Relaxed structures from a DFT study of the reaction O-ZrCl3* + H → O-ZrCl2* + HCl (ligand's removal by a hydrogen atom; following O-H* + ZrCl4 → O-ZrCl3* + HCl; the grafted Zr is bonded to one O and one OH of the surface) on α-cristobalite SiO2(101) with 4.9 single silanols per nm²

They can include metastable forms, forms that only their symmetry keeps from distorting, and reference structures, such as a clean host or a free molecule. Many lattices were held, and may come from another functional. Learned potentials proposed many of the starting structures, and made any amorphous part.

A slab (3 Cl, 15 H, 64 O, 32 Si and 1 Zr atoms), relaxed in r2SCAN+rVV10 with the first 40 atoms held:
115
Lattice="12.8567 0 0 -2.0524 12.6918 0 0 0 22.5" pbc="T T F"
H 7.08 2.814 6
H 3.353 5.987 6
H -0.375 9.16 6
H 8.755 12.333 6
H 1.73 0.184 6.474
H 10.859 3.357 6.474
H 7.132 6.53 6.474
H 3.405 9.703 6.474
O 5.86 1.102 7.332
O 2.133 4.275 7.332
O 11.262 7.448 7.332
O 7.535 10.621 7.332
Si 6.589 2.542 7.355
Si 2.862 5.715 7.355
Si -0.866 8.888 7.355
Si 8.264 12.061 7.355
Si 2.254 0.295 7.843
O 9.267 0.518 7.774
Si 11.383 3.467 7.843
O 5.539 3.691 7.774
Si 7.656 6.64 7.843
O 1.812 6.864 7.774
Si 3.929 9.813 7.843
O 10.941 10.037 7.774
O 0 2.816 7.898
O 9.129 5.989 7.898
O 5.402 9.162 7.898
O 1.675 12.335 7.898
Si 5.232 0.017 8.345
O 2.383 1.84 8.29
Si 1.505 3.19 8.345
O 11.512 5.013 8.29
Si 10.634 6.363 8.345
O 7.785 8.186 8.29
Si 6.907 9.536 8.345
O 4.058 11.358 8.29
O 7.806 2.577 8.414
O 4.078 5.75 8.414
O 0.351 8.923 8.414
O 9.481 12.096 8.414
Si 1.65 8.063 8.85
Si 9.105 1.719 8.856
O 10.408 2.673 8.867
Si 5.38 4.895 8.853
O 6.682 5.849 8.864
O 2.952 9.022 8.866
Si 10.781 11.237 8.855
O -0.774 12.195 8.865
O 5.223 0.662 9.828
O 1.516 3.825 9.825
O 10.653 7.004 9.824
O 6.949 10.194 9.815
O 1.452 7.464 10.336
O 8.904 1.147 10.358
O 5.199 4.341 10.361
O 10.601 10.658 10.354
O 9.226 5.325 11.248
O 5.468 8.513 11.175
Si 6.264 9.921 11.241
Si 4.546 0.443 11.275
O 0.05 2.172 11.255
Si 0.838 3.589 11.266
Si 9.989 6.756 11.268
O 1.685 11.731 11.259
O -0.176 4.805 11.588
O 8.957 7.955 11.599
O 5.229 11.12 11.57
O 3.574 1.671 11.65
Si 9.383 1.34 11.897
Si 5.676 4.569 11.894
Si 1.933 7.692 11.865
Si 11.061 10.864 11.897
O 10.854 0.73 12.132
O 7.14 3.945 12.147
O 3.413 7.094 12.106
O 2.053 9.267 12.198
O -0.327 10.25 12.168
O 9.488 2.9 12.295
O 5.805 6.136 12.273
Si 4.951 7.502 12.342
O -1.678 12.432 12.267
O 5.734 0.417 12.383
Si 12.399 1.118 12.388
O 1.996 3.622 12.391
Si 8.691 4.301 12.395
O 11.151 6.799 12.393
O 7.405 9.942 12.385
Si 1.224 10.64 12.373
Si -0.389 5.925 12.744
Si 8.729 9.078 12.748
Si 5.002 12.248 12.699
O 8.332 0.526 12.837
Si 3.34 2.816 12.785
O 4.611 3.814 12.843
O 0.891 6.914 12.827
O 9.996 10.08 12.83
O 8.923 4.996 13.849
O 5.16 8.269 13.769
O 1.59 11.259 13.823
O -0.247 1.794 13.853
O 4.626 11.436 14.104
O 3.018 2.171 14.234
H 9.824 4.939 14.202
O -0.743 5.211 14.162
H 6.025 8.159 14.189
O 8.371 8.366 14.165
H 4.923 10.509 14.159
H 0.607 1.653 14.281
H 8.759 7.503 14.349
H -0.302 4.38 14.375
H 3.754 2.034 14.851
Zr 2.613 11.713 15.406
Cl 5.676 1.199 15.645
Cl 3.514 9.813 16.462
Cl 0.801 12.148 16.839

A slab (3 Cl, 15 H, 64 O, 32 Si and 1 Zr atoms), relaxed in r2SCAN+rVV10 with the first 40 atoms held:
115
Lattice="12.8567 0 0 -2.0524 12.6918 0 0 0 22.5" pbc="T T F"
H 7.08 2.814 6
H 3.353 5.987 6
H -0.375 9.16 6
H 8.755 12.333 6
H 1.73 0.184 6.474
H 10.859 3.357 6.474
H 7.132 6.53 6.474
H 3.405 9.703 6.474
O 5.86 1.102 7.332
O 2.133 4.275 7.332
O 11.262 7.448 7.332
O 7.535 10.621 7.332
Si 6.589 2.542 7.355
Si 2.862 5.715 7.355
Si -0.866 8.888 7.355
Si 8.264 12.061 7.355
Si 2.254 0.295 7.843
O 9.267 0.518 7.774
Si 11.383 3.467 7.843
O 5.539 3.691 7.774
Si 7.656 6.64 7.843
O 1.812 6.864 7.774
Si 3.929 9.813 7.843
O 10.941 10.037 7.774
O 0 2.816 7.898
O 9.129 5.989 7.898
O 5.402 9.162 7.898
O 1.675 12.335 7.898
Si 5.232 0.017 8.345
O 2.383 1.84 8.29
Si 1.505 3.19 8.345
O 11.512 5.013 8.29
Si 10.634 6.363 8.345
O 7.785 8.186 8.29
Si 6.907 9.536 8.345
O 4.058 11.358 8.29
O 7.806 2.577 8.414
O 4.078 5.75 8.414
O 0.351 8.923 8.414
O 9.481 12.096 8.414
Si 9.1 1.718 8.852
O 10.408 2.669 8.866
Si 5.38 4.893 8.856
O 6.681 5.849 8.864
Si 1.652 8.07 8.856
O 2.955 9.023 8.865
Si 10.782 11.237 8.854
O -0.775 12.197 8.865
O 5.277 0.653 9.817
O 1.512 3.806 9.84
O 10.644 7.003 9.827
O 6.934 10.188 9.817
O 8.852 1.141 10.339
O 5.196 4.332 10.36
O 1.464 7.544 10.375
O 10.619 10.646 10.35
Si 4.558 0.483 11.239
O 5.438 8.548 11.22
Si 6.229 9.962 11.243
O -0.054 2.28 11.314
Si 0.838 3.631 11.295
O 9.189 5.358 11.267
Si 9.966 6.781 11.272
O 1.663 11.784 11.262
O 3.58 1.741 11.463
O 5.209 11.18 11.538
O -0.1 4.909 11.598
O 8.951 7.998 11.592
Si 9.328 1.342 11.873
Si 5.647 4.564 11.902
Si 1.919 7.787 11.913
Si 11.029 10.921 11.895
O 10.79 0.691 12.067
O 9.472 2.906 12.246
O 7.117 3.962 12.175
O 3.382 7.176 12.186
O -0.354 10.346 12.241
O -1.72 12.505 12.183
O 5.749 6.135 12.262
O 2.034 9.365 12.281
O 5.701 0.472 12.381
Si 12.308 1.154 12.364
O 1.988 3.585 12.435
Si 8.675 4.304 12.399
O 11.123 6.822 12.404
Si 4.942 7.525 12.385
O 7.374 9.98 12.385
Si 1.192 10.732 12.398
Si 3.348 2.75 12.714
Si 8.704 9.126 12.735
Si 4.956 12.27 12.713
O 8.282 0.567 12.84
O 4.581 3.79 12.841
Si -0.387 6 12.762
O 9.959 10.142 12.822
O 0.852 7.036 12.866
O 12.512 1.81 13.839
O 5.203 8.233 13.83
O 8.934 4.957 13.866
O 1.523 11.446 13.871
O 3.192 1.828 14.03
H 2.47 11.376 14.119
O 4.548 11.489 14.084
H 9.843 4.911 14.196
O -0.734 5.27 14.173
H 6.11 8.178 14.169
O 8.346 8.415 14.154
H 4.938 10.622 14.256
H 8.802 7.598 14.386
H -0.193 4.526 14.46
H 12.453 1.212 14.596
Cl -1.237 11.811 15.336
Zr 2.748 0.532 15.4
Cl 2.569 12.512 16.622
Cl 1.816 2.066 16.922

A slab (3 Cl, 15 H, 64 O, 32 Si and 1 Zr atoms), relaxed in r2SCAN+rVV10 with the first 40 atoms held:
115
Lattice="12.8567 0 0 -2.0524 12.6918 0 0 0 22.5" pbc="T T F"
H 7.08 2.814 6
H 3.353 5.987 6
H -0.375 9.16 6
H 8.755 12.333 6
H 1.73 0.184 6.474
H 10.859 3.357 6.474
H 7.132 6.53 6.474
H 3.405 9.703 6.474
O 5.86 1.102 7.332
O 2.133 4.275 7.332
O 11.262 7.448 7.332
O 7.535 10.621 7.332
Si 6.589 2.542 7.355
Si 2.862 5.715 7.355
Si -0.866 8.888 7.355
Si 8.264 12.061 7.355
Si 2.254 0.294 7.843
O 9.266 0.518 7.774
Si 11.383 3.467 7.843
O 5.539 3.691 7.774
Si 7.656 6.64 7.843
O 1.812 6.864 7.774
Si 3.929 9.813 7.843
O 10.942 10.037 7.774
O 0 2.816 7.898
O 9.129 5.989 7.898
O 5.402 9.162 7.898
O 1.675 12.335 7.898
Si 5.232 0.017 8.345
O 2.383 1.84 8.29
Si 1.505 3.19 8.345
O 11.512 5.013 8.29
Si 10.634 6.363 8.345
O 7.785 8.186 8.29
Si 6.907 9.536 8.345
O 4.058 11.358 8.29
O 7.806 2.577 8.414
O 4.078 5.75 8.414
O 0.351 8.923 8.414
O 9.48 12.096 8.414
Si 1.651 8.064 8.85
Si 9.105 1.718 8.856
O 10.408 2.673 8.867
Si 5.38 4.895 8.854
O 6.682 5.85 8.865
O 2.952 9.023 8.866
Si 10.781 11.238 8.854
O -0.774 12.195 8.865
O 5.224 0.663 9.828
O 1.515 3.828 9.825
O 10.647 7.004 9.825
O 6.949 10.198 9.812
O 1.457 7.465 10.337
O 8.906 1.138 10.355
O 5.201 4.34 10.362
O 10.602 10.655 10.352
O 5.473 8.515 11.172
Si 6.263 9.927 11.238
Si 4.547 0.447 11.275
O 0.043 2.183 11.258
Si 0.836 3.596 11.266
O 9.22 5.334 11.263
Si 9.987 6.762 11.274
O 1.684 11.737 11.26
O 3.575 1.677 11.646
O -0.171 4.817 11.59
O 8.961 7.966 11.609
O 5.224 11.123 11.566
Si 9.386 1.337 11.893
Si 5.678 4.568 11.896
Si 1.94 7.698 11.865
Si 11.066 10.87 11.891
O 10.856 0.727 12.135
O 3.419 7.101 12.11
O 7.139 3.943 12.156
O 2.059 9.273 12.193
O -0.325 10.25 12.166
O -1.667 12.439 12.249
O 9.49 2.898 12.279
O 5.807 6.136 12.271
Si 4.959 7.505 12.341
O 5.734 0.421 12.384
Si 12.402 1.12 12.386
O 1.995 3.627 12.391
Si 8.692 4.296 12.403
O 11.154 6.808 12.394
O 7.404 9.954 12.381
Si 1.226 10.643 12.372
Si -0.385 5.937 12.745
Si 8.73 9.097 12.75
Si 5.001 12.25 12.697
O 8.333 0.525 12.834
Si 3.339 2.819 12.783
O 4.609 3.817 12.845
O 0.897 6.924 12.828
O 9.999 10.096 12.83
O 5.176 8.272 13.767
O 1.589 11.258 13.825
O -0.242 1.78 13.856
O 8.93 4.966 13.865
O 4.628 11.435 14.102
O 3.01 2.172 14.231
H 9.835 4.922 14.206
O -0.742 5.231 14.166
H 6.045 8.165 14.181
O 8.359 8.407 14.175
H 4.929 10.509 14.155
H 0.624 1.659 14.268
H -0.262 4.434 14.417
H 8.814 7.597 14.429
H 3.747 2.017 14.843
Zr 2.617 11.686 15.41
Cl 5.652 1.182 15.657
Cl 3.536 9.777 16.436
Cl 0.816 12.078 16.869

A slab (3 Cl, 16 H, 64 O, 32 Si and 1 Zr atoms, net moment 1 μB), relaxed in r2SCAN+rVV10 with the first 40 atoms held:
116
Lattice="12.8567 0 0 -2.0524 12.6918 0 0 0 25" pbc="T T F"
H 7.08 2.814 6
H 3.353 5.987 6
H -0.375 9.16 6
H 8.755 12.333 6
H 1.73 0.184 6.474
H 10.859 3.357 6.474
H 7.132 6.53 6.474
H 3.405 9.703 6.474
O 5.86 1.102 7.332
O 2.133 4.275 7.332
O 11.262 7.448 7.332
O 7.535 10.621 7.332
Si 6.589 2.542 7.355
Si 2.862 5.715 7.355
Si -0.866 8.888 7.355
Si 8.264 12.061 7.355
Si 2.254 0.294 7.843
O 9.266 0.518 7.774
Si 11.383 3.467 7.843
O 5.539 3.691 7.774
Si 7.656 6.64 7.843
O 1.812 6.864 7.774
Si 3.929 9.813 7.843
O 10.942 10.037 7.774
O 0 2.816 7.898
O 9.129 5.989 7.898
O 5.402 9.162 7.898
O 1.675 12.335 7.898
Si 5.232 0.017 8.345
O 2.383 1.84 8.29
Si 1.505 3.19 8.345
O 11.512 5.013 8.29
Si 10.634 6.363 8.345
O 7.785 8.186 8.29
Si 6.907 9.536 8.345
O 4.058 11.358 8.29
O 7.806 2.577 8.414
O 4.078 5.75 8.414
O 0.351 8.923 8.414
O 9.48 12.096 8.414
Si 1.645 8.063 8.846
Si 9.106 1.718 8.858
O 10.409 2.673 8.867
Si 5.378 4.896 8.856
O 6.683 5.848 8.866
O 2.952 9.016 8.869
Si 10.783 11.238 8.854
O -0.773 12.197 8.864
O 5.231 0.653 9.833
O 1.532 3.833 9.82
O 10.65 7.004 9.824
O 6.968 10.165 9.828
O 1.397 7.458 10.321
O 8.908 1.151 10.362
O 5.184 4.358 10.369
O 10.616 10.663 10.352
O 0.073 2.149 11.215
O 9.24 5.31 11.246
O 5.503 8.477 11.2
Si 4.576 0.403 11.285
Si 0.854 3.569 11.255
Si 9.999 6.744 11.274
Si 6.312 9.88 11.267
O 1.74 11.677 11.259
O -0.173 4.768 11.589
O 8.968 7.936 11.624
O 5.275 11.084 11.586
O 3.585 1.61 11.68
Si 1.912 7.641 11.84
Si 9.397 1.34 11.899
Si 5.663 4.556 11.906
Si 11.084 10.871 11.891
O 3.389 7.006 11.991
O 10.874 0.737 12.122
O 7.135 3.942 12.123
O 2.06 9.206 12.211
O -0.304 10.245 12.154
O 9.483 2.896 12.312
O 5.764 6.113 12.346
Si 4.898 7.475 12.319
O -1.647 12.438 12.266
O 5.768 0.375 12.388
Si 12.422 1.119 12.368
O 2.01 3.586 12.381
Si 8.682 4.298 12.392
O 11.172 6.775 12.385
O 7.434 9.883 12.424
Si 1.253 10.595 12.368
Si -0.389 5.882 12.749
Si 5.044 12.218 12.704
O 8.361 0.51 12.842
Si 3.343 2.773 12.795
O 4.619 3.763 12.849
O 0.901 6.862 12.832
Si 8.79 9.057 12.793
O 10.017 10.108 12.823
O 5.016 8.341 13.697
O -0.223 1.827 13.819
O 8.865 5.006 13.845
O 1.628 11.206 13.825
H 5.024 10.473 14.131
O 4.69 11.39 14.112
H 0.641 1.706 14.239
O 2.992 2.154 14.249
H 9.764 5.027 14.205
O -0.742 5.157 14.159
O 8.675 8.375 14.249
H -0.392 4.27 14.309
H 8.457 7.437 14.296
H 4.596 8.048 14.514
H 3.723 1.938 14.85
Zr 2.687 11.556 15.399
Cl 5.636 1.084 15.666
Cl 3.592 9.552 16.324
Cl 0.946 11.847 16.945
H 1.327 9.237 18.439

A slab (3 Cl, 16 H, 64 O, 32 Si and 1 Zr atoms, net moment 1 μB), relaxed in r2SCAN+rVV10 with the first 40 atoms held:
116
Lattice="12.8567 0 0 -2.0524 12.6918 0 0 0 25" pbc="T T F"
H 7.08 2.814 6
H 3.353 5.987 6
H -0.375 9.16 6
H 8.755 12.333 6
H 1.73 0.184 6.474
H 10.859 3.357 6.474
H 7.132 6.53 6.474
H 3.405 9.703 6.474
O 5.86 1.102 7.332
O 2.133 4.275 7.332
O 11.262 7.448 7.332
O 7.535 10.621 7.332
Si 6.589 2.542 7.355
Si 2.862 5.715 7.355
Si -0.866 8.888 7.355
Si 8.264 12.061 7.355
Si 2.254 0.294 7.843
O 9.266 0.518 7.774
Si 11.383 3.467 7.843
O 5.539 3.691 7.774
Si 7.656 6.64 7.843
O 1.812 6.864 7.774
Si 3.929 9.813 7.843
O 10.942 10.037 7.774
O 0 2.816 7.898
O 9.129 5.989 7.898
O 5.402 9.162 7.898
O 1.675 12.335 7.898
Si 5.232 0.017 8.345
O 2.383 1.84 8.29
Si 1.505 3.19 8.345
O 11.512 5.013 8.29
Si 10.634 6.363 8.345
O 7.785 8.186 8.29
Si 6.907 9.536 8.345
O 4.058 11.358 8.29
O 7.806 2.577 8.414
O 4.078 5.75 8.414
O 0.351 8.923 8.414
O 9.48 12.096 8.414
Si 1.645 8.062 8.846
Si 9.107 1.719 8.856
O 10.409 2.674 8.867
Si 5.378 4.897 8.858
O 6.684 5.847 8.865
O 2.952 9.016 8.869
Si 10.78 11.238 8.851
O -0.773 12.194 8.866
O 5.235 0.64 9.84
O 1.538 3.829 9.824
O 10.649 7.008 9.822
O 6.972 10.162 9.829
O 1.4 7.45 10.319
O 10.582 10.662 10.343
O 8.919 1.152 10.362
O 5.185 4.372 10.375
O 0.082 2.144 11.215
O 9.234 5.315 11.238
O 5.493 8.481 11.203
Si 4.57 0.396 11.29
Si 0.862 3.564 11.259
Si 9.995 6.747 11.27
Si 6.307 9.88 11.263
O 1.719 11.681 11.267
O -0.167 4.761 11.595
O 8.964 7.939 11.624
O 5.281 11.097 11.57
O 3.597 1.62 11.676
Si 1.907 7.645 11.839
Si 9.405 1.35 11.898
Si 5.661 4.575 11.914
Si 11.067 10.861 11.876
O 3.384 7.013 12.008
O 10.879 0.747 12.137
O 7.132 3.956 12.129
O -0.331 10.209 12.102
O 2.051 9.212 12.195
O 9.485 2.907 12.307
Si 4.889 7.492 12.337
O -1.645 12.426 12.255
O 5.755 0.358 12.407
Si 12.433 1.113 12.367
O 2.009 3.575 12.396
Si 8.681 4.307 12.389
O 5.76 6.13 12.362
O 11.167 6.769 12.382
O 7.423 9.88 12.428
Si 1.215 10.585 12.36
Si -0.39 5.883 12.746
Si 5.052 12.225 12.693
O 8.36 0.525 12.836
Si 3.354 2.772 12.801
O 0.894 6.867 12.83
Si 8.781 9.056 12.793
O 10.003 10.112 12.825
O 4.617 3.777 12.852
O 5.008 8.373 13.704
O -0.192 1.808 13.824
O 8.873 5.015 13.842
O 1.514 11.174 13.832
H 5.078 10.465 14.104
O 4.731 11.38 14.102
H 0.702 1.741 14.19
H 9.776 5.047 14.189
O -0.742 5.162 14.161
O 3.023 2.139 14.254
H -0.396 4.273 14.306
H 8.419 7.448 14.299
O 8.679 8.375 14.251
H 4.513 8.169 14.511
H 3.763 1.876 14.832
Zr 2.774 11.462 15.292
Cl 5.524 1.042 15.913
Cl 3.458 9.326 16.324
Cl 0.991 11.361 17.211
H 1.287 10.162 17.651

A slab (2 Cl, 15 H, 64 O, 32 Si and 1 Zr atoms, net moment 1 μB), relaxed in r2SCAN+rVV10 with the first 40 atoms held:
114
Lattice="12.8567 0 0 -2.0524 12.6918 0 0 0 25" pbc="T T F"
H 7.08 2.814 6
H 3.353 5.987 6
H -0.375 9.16 6
H 8.755 12.333 6
H 1.73 0.184 6.474
H 10.859 3.357 6.474
H 7.132 6.53 6.474
H 3.405 9.703 6.474
O 5.86 1.102 7.332
O 2.133 4.275 7.332
O 11.262 7.448 7.332
O 7.535 10.621 7.332
Si 6.589 2.542 7.355
Si 2.862 5.715 7.355
Si -0.866 8.888 7.355
Si 8.264 12.061 7.355
Si 2.254 0.295 7.843
O 9.267 0.518 7.774
Si 11.383 3.467 7.843
O 5.539 3.691 7.774
Si 7.656 6.64 7.843
O 1.812 6.864 7.774
Si 3.929 9.813 7.843
O 10.941 10.037 7.774
O 0 2.816 7.898
O 9.129 5.989 7.898
O 5.402 9.162 7.898
O 1.675 12.335 7.898
Si 5.232 0.017 8.345
O 2.383 1.84 8.29
Si 1.505 3.19 8.345
O 11.512 5.013 8.29
Si 10.634 6.363 8.345
O 7.785 8.186 8.29
Si 6.907 9.536 8.345
O 4.058 11.358 8.29
O 7.806 2.577 8.414
O 4.078 5.75 8.414
O 0.351 8.923 8.414
O 9.481 12.096 8.414
Si 9.103 1.719 8.85
O 10.41 2.67 8.868
Si 5.381 4.895 8.852
O 6.683 5.849 8.865
Si 1.65 8.065 8.855
O 2.954 9.02 8.864
Si 10.78 11.237 8.857
O -0.777 12.197 8.865
O 5.27 0.667 9.824
O 1.521 3.786 9.848
O 10.657 6.992 9.828
O 6.92 10.188 9.821
O 8.873 1.143 10.341
O 1.454 7.487 10.349
O 5.192 4.339 10.355
O 10.587 10.664 10.355
O 1.702 11.669 11.139
Si 4.548 0.378 11.23
O 9.258 5.273 11.241
O 5.504 8.458 11.192
O 0.041 2.16 11.312
Si 0.847 3.564 11.295
Si 9.995 6.717 11.271
Si 6.269 9.882 11.259
O 3.575 1.615 11.602
O -0.142 4.794 11.616
O 8.948 7.9 11.606
O 5.204 11.041 11.642
Si 9.369 1.305 11.873
Si 5.683 4.543 11.888
Si 1.936 7.714 11.883
Si 11.067 10.834 11.897
O 10.834 0.658 12.055
O 7.148 3.917 12.107
O 3.409 7.089 12.108
O -0.312 10.24 12.12
O 2.06 9.277 12.248
O 9.495 2.855 12.305
O 5.792 6.097 12.307
O -1.707 12.397 12.315
O 5.698 0.34 12.398
Si 12.358 1.075 12.387
O 2.002 3.561 12.438
Si 8.697 4.259 12.389
O 11.157 6.775 12.396
Si 4.95 7.472 12.364
O 7.432 9.917 12.378
Si 1.233 10.668 12.36
Si 3.366 2.754 12.731
Si 8.74 9.035 12.749
Si 5.008 12.2 12.742
O 8.333 0.479 12.805
O 4.606 3.768 12.812
Si -0.375 5.925 12.76
O 0.895 6.921 12.837
O 10.02 10.019 12.826
O 1.564 11.429 13.723
O 12.543 1.796 13.84
O 8.909 4.972 13.836
O 5.14 8.231 13.797
O 3.209 1.939 14.157
H 9.793 4.898 14.221
O -0.72 5.211 14.181
H 6.025 8.177 14.187
O 8.37 8.335 14.169
O 4.592 11.544 14.2
H 4.675 10.584 14.298
H -0.279 4.38 14.388
H 8.733 7.461 14.353
H 12.483 1.241 14.624
Zr 4.596 0.189 14.732
H 2.636 2.205 14.897
Cl 6.356 1.818 15.133
Cl 3.1 0.436 16.643

A slab (2 Cl, 15 H, 64 O, 32 Si and 1 Zr atoms, net moment 1 μB), relaxed in r2SCAN+rVV10 with the first 40 atoms held:
114
Lattice="12.8567 0 0 -2.0524 12.6918 0 0 0 25" pbc="T T F"
H 7.08 2.814 6
H 3.353 5.987 6
H -0.375 9.16 6
H 8.755 12.333 6
H 1.73 0.184 6.474
H 10.859 3.357 6.474
H 7.132 6.53 6.474
H 3.405 9.703 6.474
O 5.86 1.102 7.332
O 2.133 4.275 7.332
O 11.262 7.448 7.332
O 7.535 10.621 7.332
Si 6.589 2.542 7.355
Si 2.862 5.715 7.355
Si -0.866 8.888 7.355
Si 8.264 12.061 7.355
Si 2.254 0.295 7.843
O 9.267 0.518 7.774
Si 11.383 3.467 7.843
O 5.539 3.691 7.774
Si 7.656 6.64 7.843
O 1.812 6.864 7.774
Si 3.929 9.813 7.843
O 10.941 10.037 7.774
O 0 2.816 7.898
O 9.129 5.989 7.898
O 5.402 9.162 7.898
O 1.675 12.335 7.898
Si 5.232 0.017 8.345
O 2.383 1.84 8.29
Si 1.505 3.19 8.345
O 11.512 5.013 8.29
Si 10.634 6.363 8.345
O 7.785 8.186 8.29
Si 6.907 9.536 8.345
O 4.058 11.358 8.29
O 7.806 2.577 8.414
O 4.078 5.75 8.414
O 0.351 8.923 8.414
O 9.481 12.096 8.414
Si 1.644 8.061 8.845
Si 9.107 1.72 8.855
O 10.409 2.674 8.867
Si 5.379 4.897 8.855
O 6.682 5.85 8.865
O 2.952 9.015 8.868
Si 10.782 11.238 8.854
O -0.773 12.196 8.864
O 5.231 0.638 9.842
O 1.534 3.829 9.823
O 10.656 7.012 9.819
O 6.961 10.156 9.833
O 1.395 7.439 10.312
O 8.913 1.158 10.361
O 5.192 4.361 10.368
O 10.601 10.665 10.352
O 0.082 2.143 11.217
O 9.225 5.326 11.225
O 5.461 8.516 11.239
Si 4.562 0.4 11.292
Si 0.857 3.565 11.259
Si 9.995 6.754 11.264
Si 6.305 9.898 11.276
O 1.717 11.683 11.279
O -0.175 4.761 11.59
O 8.967 7.948 11.612
O 5.29 11.123 11.587
O 3.59 1.626 11.673
Si 1.906 7.637 11.831
Si 9.407 1.365 11.892
Si 5.668 4.567 11.905
Si 11.079 10.861 11.891
O 3.383 6.997 11.99
O 10.874 0.746 12.124
O 7.14 3.955 12.132
O -0.318 10.222 12.136
O 2.056 9.204 12.174
O 9.502 2.923 12.295
O 5.769 6.127 12.341
Si 4.883 7.476 12.334
O -1.651 12.428 12.271
O 5.746 0.372 12.412
Si 12.427 1.114 12.369
O 2.007 3.585 12.391
Si 8.689 4.316 12.382
O 11.163 6.77 12.381
O 7.427 9.891 12.432
Si 1.236 10.583 12.384
Si -0.394 5.881 12.744
Si 5.054 12.256 12.701
O 8.355 0.562 12.839
Si 3.351 2.781 12.797
O 4.618 3.784 12.845
O 0.894 6.862 12.826
Si 8.78 9.054 12.79
O 10.007 10.105 12.827
O 4.978 8.302 13.746
O -0.22 1.824 13.822
O 8.895 5.033 13.829
O 1.585 11.146 13.849
H 5.036 10.51 14.137
O 4.731 11.435 14.125
H 0.643 1.704 14.242
H 9.794 5.017 14.19
O -0.751 5.158 14.156
O 8.629 8.348 14.233
O 3.035 2.16 14.256
H -0.395 4.274 14.308
H 8.572 7.386 14.26
H 4.799 7.834 14.567
H 3.792 1.966 14.838
Zr 2.759 11.728 15.31
Cl 5.721 1.262 15.711
Cl 1.869 10.944 17.339

A slab (2 Cl, 15 H, 64 O, 32 Si and 1 Zr atoms, net moment 1 μB), relaxed in r2SCAN+rVV10 with the first 40 atoms held:
114
Lattice="12.8567 0 0 -2.0524 12.6918 0 0 0 25" pbc="T T F"
H 7.08 2.814 6
H 3.353 5.987 6
H -0.375 9.16 6
H 8.755 12.333 6
H 1.73 0.184 6.474
H 10.859 3.357 6.474
H 7.132 6.53 6.474
H 3.405 9.703 6.474
O 5.86 1.102 7.332
O 2.133 4.275 7.332
O 11.262 7.448 7.332
O 7.535 10.621 7.332
Si 6.589 2.542 7.355
Si 2.862 5.715 7.355
Si -0.866 8.888 7.355
Si 8.264 12.061 7.355
Si 2.254 0.294 7.843
O 9.266 0.518 7.774
Si 11.383 3.467 7.843
O 5.539 3.691 7.774
Si 7.656 6.64 7.843
O 1.812 6.864 7.774
Si 3.929 9.813 7.843
O 10.942 10.037 7.774
O 0 2.816 7.898
O 9.129 5.989 7.898
O 5.402 9.162 7.898
O 1.675 12.335 7.898
Si 5.232 0.017 8.345
O 2.383 1.84 8.29
Si 1.505 3.19 8.345
O 11.512 5.013 8.29
Si 10.634 6.363 8.345
O 7.785 8.186 8.29
Si 6.907 9.536 8.345
O 4.058 11.358 8.29
O 7.806 2.577 8.414
O 4.078 5.75 8.414
O 0.351 8.923 8.414
O 9.48 12.096 8.414
Si 9.108 1.72 8.852
O 10.409 2.676 8.867
Si 5.377 4.893 8.857
O 6.682 5.846 8.866
Si 1.648 8.063 8.85
O 2.953 9.019 8.868
Si 10.781 11.239 8.85
O -0.772 12.194 8.865
O 5.235 0.64 9.841
O 1.537 3.851 9.81
O 10.642 7.007 9.824
O 6.952 10.168 9.829
O 1.426 7.471 10.335
O 10.587 10.663 10.344
O 8.929 1.14 10.352
O 5.179 4.332 10.361
O 0.115 2.149 11.205
Si 0.872 3.581 11.249
O 5.52 8.46 11.205
Si 4.585 0.392 11.296
O 9.233 5.333 11.264
Si 10.002 6.761 11.283
Si 6.308 9.872 11.273
O 1.76 11.664 11.291
O -0.168 4.763 11.595
O 8.983 7.96 11.645
O 5.271 11.076 11.615
O 3.593 1.598 11.689
Si 9.444 1.352 11.875
Si 5.681 4.525 11.892
Si 1.933 7.647 11.861
Si 11.09 10.867 11.87
O 3.41 7.019 12.036
O 10.914 0.742 12.112
O 7.152 3.898 12.09
O -0.311 10.205 12.086
O -1.607 12.432 12.24
O 9.528 2.91 12.271
O 5.788 6.082 12.311
Si 4.934 7.453 12.339
O 2.068 9.209 12.253
O 5.787 0.383 12.4
Si 12.466 1.116 12.355
O 2.044 3.61 12.358
Si 8.689 4.289 12.385
O 11.185 6.781 12.382
O 7.44 9.902 12.42
Si 1.226 10.582 12.385
Si 5.083 12.249 12.694
O 8.402 0.532 12.822
Si 3.354 2.772 12.79
Si -0.38 5.884 12.75
O 0.913 6.855 12.833
Si 8.799 9.09 12.803
O 10.03 10.132 12.832
O 4.65 3.732 12.857
O 5.155 8.266 13.724
O -0.17 1.814 13.81
O 8.826 4.942 13.861
O 1.488 11.196 13.859
H 0.725 1.764 14.178
O 2.942 2.154 14.228
H 9.72 5.075 14.207
O -0.735 5.163 14.162
O 4.775 11.515 14.171
H -0.401 4.27 14.308
O 8.709 8.452 14.281
H 8.113 7.71 14.42
H 5.277 10.702 14.38
H 4.593 8.202 14.509
H 3.572 1.92 14.926
Zr 2.793 11.583 15.255
Cl 3.853 9.608 16.245
Cl 4.461 0.784 16.67
